Relaxed surfaces of ZnMnO2 (Pna21)

Miller indices refer to the conventional cell with roughly a = 5.7 Å, b = 6.7 Å, c = 5.3 Å. A slab's termination, or an adsorbate's site, needn't be the most stable one. Unless it was free, the lattice is the bulk crystal's, which may come from another functional.

A (100) slab with N added as an adsorbate (8 Mn, 1 N, 16 O and 8 Zn atoms, net moment 3 μB), relaxed in RPBE with the first 20 atoms held:
33
Lattice="5.4431 0 0 0 6.7298 0 0 0 23.9232" pbc="T T F"
O 4.802 5.768 5.925
O 4.748 2.492 5.995
Zn 2.892 2.549 6.327
Mn 2.956 5.996 6.274
Mn 5.358 0.736 6.707
Zn 0.039 4.131 6.753
O 1.975 0.895 6.895
O 2.056 4.233 6.852
O 4.714 0.815 8.78
O 4.792 4.233 8.766
Zn 2.701 0.856 8.879
Mn 2.752 4.252 8.862
Mn 5.414 2.521 9.703
Zn 5.404 5.906 9.704
O 2.046 2.529 9.772
O 1.993 5.929 9.758
Zn 2.683 2.541 11.719
O 4.714 2.565 11.665
Mn 2.693 5.886 11.72
O 4.767 5.894 11.651
Mn 0.001 0.88 12.565
O 2.041 0.873 12.617
O 1.992 4.189 12.619
Zn 5.429 4.207 12.562
Zn 2.614 0.851 14.641
O 4.669 0.955 14.6
O 4.724 4.223 14.551
Mn 2.638 4.161 14.658
Zn 0.065 5.967 15.136
O 1.711 2.511 15.205
O 1.94 5.903 15.356
Mn 5.343 2.597 15.526
N 4.934 2.668 16.997

A (100) slab (8 Mn, 16 O and 8 Zn atoms), relaxed in RPBE with the first 20 atoms held:
32
Lattice="5.4431 0 0 0 6.7298 0 0 0 23.9232" pbc="T T F"
O 4.802 5.768 5.925
O 4.748 2.492 5.995
Zn 2.892 2.549 6.327
Mn 2.956 5.996 6.274
Mn 5.358 0.736 6.707
Zn 0.039 4.131 6.753
O 1.975 0.895 6.895
O 2.056 4.233 6.852
O 4.714 0.815 8.78
O 4.792 4.233 8.766
Zn 2.701 0.856 8.879
Mn 2.752 4.252 8.862
Mn 5.414 2.521 9.703
Zn 5.404 5.906 9.704
O 2.046 2.529 9.772
O 1.993 5.929 9.758
Zn 2.683 2.541 11.719
O 4.714 2.565 11.665
Mn 2.693 5.886 11.72
O 4.767 5.894 11.651
Zn 5.423 4.221 12.544
Mn 0.033 0.887 12.56
O 1.991 4.18 12.644
O 2.072 0.868 12.656
O 4.696 4.259 14.529
O 4.781 0.868 14.57
Zn 2.764 0.763 14.67
Mn 2.636 4.098 14.715
Mn 0.24 2.632 15.146
Zn 0.173 5.914 15.095
O 2.029 5.854 15.426
O 2.084 2.4 15.498
